Relaxed point defects in CuAlSe2 (I-42d)

Each is one defect in a periodic cell, named by the atoms that it adds and removes. Nearby atoms may have rearranged, and its site needn't be the most stable one. Unless it was free, the lattice is the bulk crystal's, which may come from another functional.

One Se vacancy (Al12Cu12Se23, charge +2), loosely relaxed in r2SCAN:
47
Lattice="2.7974 -8.3922 -5.5242 2.7974 8.3922 -5.5242 8.3922 -2.7974 5.5242" pbc="T T T"
Cu 5.576 -3.122 -8.174
Cu 5.189 3.137 -7.897
Al 9.003 -0.764 -7.692
Se 6.887 -1.46 -6.961
Se 4.193 1.284 -6.929
Se 3.985 -4.23 -6.78
Al 6.155 -4.836 -6.167
Cu 8.356 -2.82 -5.605
Cu 2.844 2.794 -5.613
Al 5.57 5.569 -5.57
Al 5.615 -0.005 -5.501
Se 9.845 -1.454 -4.18
Se 7.082 1.34 -4.2
Se 4.25 4.138 -4.173
Se 7.003 -4.213 -4.071
Se 4.202 -1.341 -4.114
Se 12.596 -4.341 -4.05
Al 5.698 2.723 -2.864
Al 11.163 -2.882 -2.77
Al 5.574 -2.762 -2.78
Cu 8.456 -0.071 -2.778
Cu 2.761 0.073 -2.778
Cu 8.407 -5.702 -2.739
Se 9.776 -9.733 -1.358
Se 4.231 -4.197 -1.384
Se 9.701 -4.185 -1.392
Se 1.41 -1.358 -1.381
Se 6.975 -1.381 -1.41
Se 9.808 1.412 -1.423
Se 4.208 1.495 -1.449
Se 7.014 4.142 -1.413
Se 6.993 -7.078 -1.34
Cu 10.775 5.232 -0.283
Cu 5.646 0.109 -0.088
Cu 5.648 -5.561 0.03
Al 8.343 -2.762 -0.01
Al 8.42 2.748 -0.004
Al 8.445 -8.338 0.098
Cu 11.125 -5.418 0.056
Se 4.131 -1.286 1.203
Se 9.788 -1.374 1.322
Se 9.773 -6.881 1.415
Se 6.928 -4.079 1.426
Se 7.005 1.39 1.369
Al 8.394 -0.036 2.701
Al 8.341 -5.496 2.765
Cu 5.408 -2.579 2.785

One Se vacancy (Al12Cu12Se23), loosely relaxed in r2SCAN:
47
Lattice="2.7974 -8.3922 -5.5242 2.7974 8.3922 -5.5242 8.3922 -2.7974 5.5242" pbc="T T T"
Al 8.086 0.124 -8.45
Cu 5.552 -2.796 -8.263
Se 4.341 1.418 -7.054
Se 4.151 -4.225 -6.899
Se 6.967 -1.38 -6.903
Cu 2.885 2.771 -5.594
Cu 8.344 -2.85 -5.519
Al 5.57 0.003 -5.524
Cu 8.354 2.793 -5.542
Al 5.609 5.548 -5.541
Al 5.228 -5.765 -5.351
Cu 3.455 -7.83 -5.025
Se 6.835 -4.274 -4.195
Se 12.675 -4.108 -4.186
Se 4.163 -1.385 -4.16
Se 9.78 -1.407 -4.17
Se 6.922 1.408 -4.102
Se 4.203 4.185 -4.125
Cu 3.402 -6.158 -3.231
Cu 8.334 -5.587 -2.792
Al 5.565 -2.807 -2.792
Al 11.224 -2.779 -2.803
Cu 8.383 -0.002 -2.763
Cu 2.773 0 -2.737
Al 5.519 2.78 -2.68
Se 6.904 -7.032 -1.466
Se 4.148 -4.262 -1.5
Se 9.789 -4.159 -1.436
Se 6.943 -1.414 -1.388
Se 9.816 1.42 -1.396
Se 6.997 4.179 -1.375
Se 9.919 -9.79 -1.277
Se 1.388 -1.348 -1.263
Se 4.064 1.433 -1.282
Al 8.356 -8.383 -0.052
Cu 11.114 -5.608 -0.011
Al 8.385 -2.789 -0.035
Cu 5.53 0.004 0.014
Al 8.452 2.831 0.001
Se 9.788 -1.392 1.333
Se 9.8 -7.069 1.401
Se 7.016 -4.196 1.372
Se 4.094 -1.367 1.416
Se 7.02 1.426 1.355
Al 8.384 0.005 2.733
Al 8.438 -5.569 2.784
Cu 5.641 -2.745 2.799

One Se vacancy (Al12Cu12Se23, charge -2), loosely relaxed in r2SCAN:
47
Lattice="2.7974 -8.3922 -5.5242 2.7974 8.3922 -5.5242 8.3922 -2.7974 5.5242" pbc="T T T"
Cu 5.604 -2.676 -8.4
Al 7.959 0.209 -8.252
Cu 6.277 1.963 -8.079
Se 4.174 -4.094 -7.077
Se 4.182 1.337 -6.902
Se 6.998 -1.521 -6.798
Al 5.289 -5.792 -5.685
Al 5.576 -0.089 -5.543
Cu 8.377 -2.956 -5.431
Cu 3.937 -7.403 -4.728
Se 12.581 -4.088 -4.251
Se 6.828 -4.371 -4.223
Se 4.163 -1.447 -4.15
Se 6.988 1.367 -4.202
Se 4.235 4.215 -4.194
Se 9.782 -1.428 -4.147
Cu 8.332 -5.63 -2.787
Al 5.578 -2.899 -2.842
Al 11.181 -2.836 -2.792
Cu 2.754 -0.02 -2.771
Cu 8.369 -0.025 -2.764
Al 5.625 2.795 -2.833
Se 4.218 1.449 -1.512
Se 6.97 -7.07 -1.396
Se 4.153 -4.236 -1.443
Se 9.742 -4.194 -1.413
Se 6.918 -1.457 -1.421
Se 9.784 1.429 -1.411
Se 7.008 4.187 -1.43
Se 9.852 -9.744 -1.328
Se 1.348 -1.348 -1.317
Cu 5.622 -5.595 -0.056
Al 2.805 -2.754 -0.053
Al 8.389 -8.383 -0.013
Cu 11.13 -5.667 -0.019
Al 8.35 -2.797 -0.032
Cu 5.485 -0.018 -0.043
Cu 11.18 0.006 -0.014
Al 8.402 2.828 -0.011
Se 9.72 -1.386 1.349
Se 6.964 1.402 1.298
Se 9.771 -7.044 1.433
Se 6.973 -4.154 1.393
Se 4.007 -1.27 1.411
Al 8.333 0.049 2.748
Al 8.427 -5.556 2.757
Cu 5.558 -2.625 2.752

One Se vacancy (Al12Cu12Se23, charge -4), loosely relaxed in r2SCAN:
47
Lattice="2.7974 -8.3922 -5.5242 2.7974 8.3922 -5.5242 8.3922 -2.7974 5.5242" pbc="T T T"
Al 7.798 0.174 -8.493
Cu 5.598 -2.677 -8.405
Se 4.166 -4.086 -7.07
Se 4.192 1.326 -6.919
Se 6.962 -1.475 -6.8
Cu 8.446 -2.851 -5.463
Al 5.538 -0.079 -5.525
Al 5.11 -5.692 -5.386
Cu 3.811 -7.727 -5.043
Se 6.961 -4.253 -4.226
Se 12.506 -4.114 -4.223
Se 6.927 1.382 -4.158
Se 4.229 4.228 -4.193
Se 4.157 -1.445 -4.099
Se 9.806 -1.372 -4.134
Cu 3.986 -6.073 -3.293
Cu 8.265 -5.664 -2.751
Al 5.577 -2.946 -2.809
Al 11.153 -2.813 -2.76
Al 5.537 2.79 -2.768
Cu 2.76 -0.031 -2.686
Cu 8.356 0.001 -2.737
Se 4.147 -4.303 -1.477
Se 6.889 -7.137 -1.432
Se 9.713 -4.193 -1.402
Se 6.906 -1.461 -1.395
Se 9.779 1.44 -1.38
Se 4.115 1.512 -1.376
Se 7.006 4.17 -1.43
Se 9.933 -9.814 -1.29
Se 1.315 -1.254 -1.173
Al 8.41 -8.365 -0.079
Cu 5.649 -5.621 -0.036
Cu 11.13 -5.647 -0.013
Al 8.336 -2.805 -0.004
Al 2.89 -2.713 -0.037
Cu 5.42 -0.043 -0.035
Cu 11.196 -0.024 -0.021
Al 8.35 2.792 0.022
Se 6.939 1.349 1.344
Se 9.765 -7.054 1.397
Se 7.007 -4.208 1.403
Se 9.731 -1.409 1.367
Se 4.083 -1.318 1.521
Al 8.542 -5.565 2.804
Cu 5.656 -2.685 2.782
Al 8.353 0.024 2.778

One Se vacancy (Al12Cu12Se23, charge -3, atomic moments summing to 0.5 μB), loosely relaxed in r2SCAN:
47
Lattice="2.7974 -8.3922 -5.5242 2.7974 8.3922 -5.5242 8.3922 -2.7974 5.5242" pbc="T T T"
Cu 5.602 -2.668 -8.408
Al 7.849 0.106 -8.441
Se 4.153 -4.071 -7.076
Se 4.216 1.337 -6.934
Se 6.961 -1.498 -6.782
Cu 2.814 2.756 -5.553
Al 5.539 -0.072 -5.524
Al 5.116 -5.672 -5.441
Cu 8.44 -2.874 -5.449
Cu 3.853 -7.761 -5.046
Se 6.925 -4.274 -4.218
Se 12.531 -4.097 -4.232
Se 4.223 4.213 -4.187
Se 4.156 -1.436 -4.103
Se 9.797 -1.382 -4.121
Se 6.922 1.384 -4.149
Cu 4.002 -6.141 -3.32
Al 5.59 -2.91 -2.813
Al 11.17 -2.812 -2.754
Al 5.539 2.786 -2.753
Cu 8.27 -5.654 -2.742
Cu 2.773 -0.004 -2.709
Cu 8.354 0.003 -2.74
Se 4.158 -4.314 -1.507
Se 6.904 -7.132 -1.413
Se 9.717 -4.188 -1.401
Se 6.912 -1.444 -1.389
Se 9.78 1.437 -1.375
Se 4.105 1.507 -1.362
Se 7.006 4.177 -1.424
Se 9.901 -9.76 -1.277
Se 1.36 -1.323 -1.239
Al 8.391 -8.348 -0.022
Cu 5.624 -5.626 -0.036
Cu 11.124 -5.64 -0.006
Al 2.877 -2.786 -0.036
Al 8.343 -2.796 -0.007
Cu 5.439 -0.028 -0.028
Al 8.364 2.813 0.021
Se 6.94 1.381 1.333
Se 9.762 -7.019 1.442
Se 6.977 -4.183 1.401
Se 9.727 -1.396 1.37
Se 4.082 -1.353 1.47
Al 8.446 -5.55 2.79
Cu 5.636 -2.664 2.802
Al 8.337 0.044 2.766

One Se vacancy (Al12Cu12Se23, charge -1, atomic moments summing to 0.6 μB), loosely relaxed in r2SCAN:
47
Lattice="2.7974 -8.3922 -5.5242 2.7974 8.3922 -5.5242 8.3922 -2.7974 5.5242" pbc="T T T"
Al 8.03 0.125 -8.357
Cu 5.573 -2.731 -8.336
Se 4.15 -4.15 -6.984
Se 4.324 1.388 -7.024
Se 6.977 -1.461 -6.83
Cu 2.875 2.755 -5.593
Al 5.172 -5.767 -5.456
Cu 8.358 -2.911 -5.454
Al 5.566 -0.037 -5.529
Cu 3.659 -7.753 -5.083
Se 6.808 -4.324 -4.198
Se 12.619 -4.094 -4.215
Se 4.213 4.193 -4.154
Se 4.154 -1.401 -4.143
Se 9.786 -1.416 -4.147
Se 6.931 1.396 -4.129
Cu 3.658 -6.313 -3.159
Cu 8.313 -5.603 -2.772
Al 5.564 -2.842 -2.806
Al 11.213 -2.795 -2.779
Cu 2.768 0.022 -2.753
Cu 8.383 -0.003 -2.76
Al 5.543 2.783 -2.718
Se 4.157 -4.275 -1.487
Se 6.93 -7.061 -1.413
Se 9.761 -4.169 -1.421
Se 6.932 -1.427 -1.403
Se 9.806 1.427 -1.388
Se 6.997 4.182 -1.39
Se 9.886 -9.758 -1.293
Se 1.39 -1.327 -1.264
Se 4.1 1.456 -1.341
Al 8.373 -8.368 -0.012
Cu 5.597 -5.6 -0.007
Cu 11.114 -5.629 -0.006
Al 2.822 -2.825 -0.025
Al 8.367 -2.785 -0.031
Cu 5.506 -0.008 -0.015
Al 8.423 2.829 0.005
Se 9.754 -1.375 1.337
Se 6.981 1.422 1.334
Se 9.767 -7.024 1.436
Se 6.989 -4.155 1.395
Se 4.064 -1.34 1.418
Al 8.349 0.038 2.74
Al 8.413 -5.54 2.787
Cu 5.595 -2.679 2.798

One Se vacancy (Al12Cu12Se23, charge +1, atomic moments summing to 0.5 μB), loosely relaxed in r2SCAN:
47
Lattice="2.7974 -8.3922 -5.5242 2.7974 8.3922 -5.5242 8.3922 -2.7974 5.5242" pbc="T T T"
Cu 5.578 -3.084 -8.187
Cu 5.159 3.163 -7.88
Al 9.131 -0.919 -7.545
Se 6.851 -1.401 -6.98
Se 4.183 1.287 -6.925
Se 4.012 -4.24 -6.774
Al 6.285 -4.698 -6.268
Cu 8.288 -2.852 -5.623
Cu 2.844 2.805 -5.611
Al 5.603 -0.015 -5.499
Se 9.812 -1.464 -4.183
Se 7.058 1.357 -4.206
Se 4.253 4.15 -4.18
Se 12.569 -4.327 -4.063
Se 4.201 -1.345 -4.094
Se 6.978 -4.248 -4.045
Al 11.146 -2.864 -2.77
Al 5.586 -2.774 -2.774
Cu 8.438 -0.054 -2.791
Cu 2.777 0.09 -2.757
Al 5.676 2.719 -2.844
Cu 8.42 -5.691 -2.727
Se 9.802 -9.73 -1.365
Se 6.968 -7.058 -1.379
Se 4.223 -4.196 -1.382
Se 9.729 -4.189 -1.373
Se 1.4 -1.37 -1.394
Se 6.987 -1.384 -1.409
Se 9.799 1.41 -1.426
Se 4.207 1.503 -1.415
Se 7.019 4.128 -1.409
Cu 10.774 5.228 -0.29
Cu 5.637 0.08 -0.083
Al 8.389 -8.351 0.039
Cu 5.657 -5.569 0.013
Al 2.793 -2.802 -0.038
Al 8.354 -2.768 -0.009
Al 8.402 2.738 -0.004
Cu 11.148 -5.457 0.065
Se 4.105 -1.256 1.204
Se 9.793 -1.372 1.327
Se 9.742 -6.914 1.391
Se 6.934 -4.087 1.418
Se 7.004 1.377 1.374
Al 8.417 -0.018 2.72
Al 8.342 -5.511 2.752
Cu 5.425 -2.579 2.774
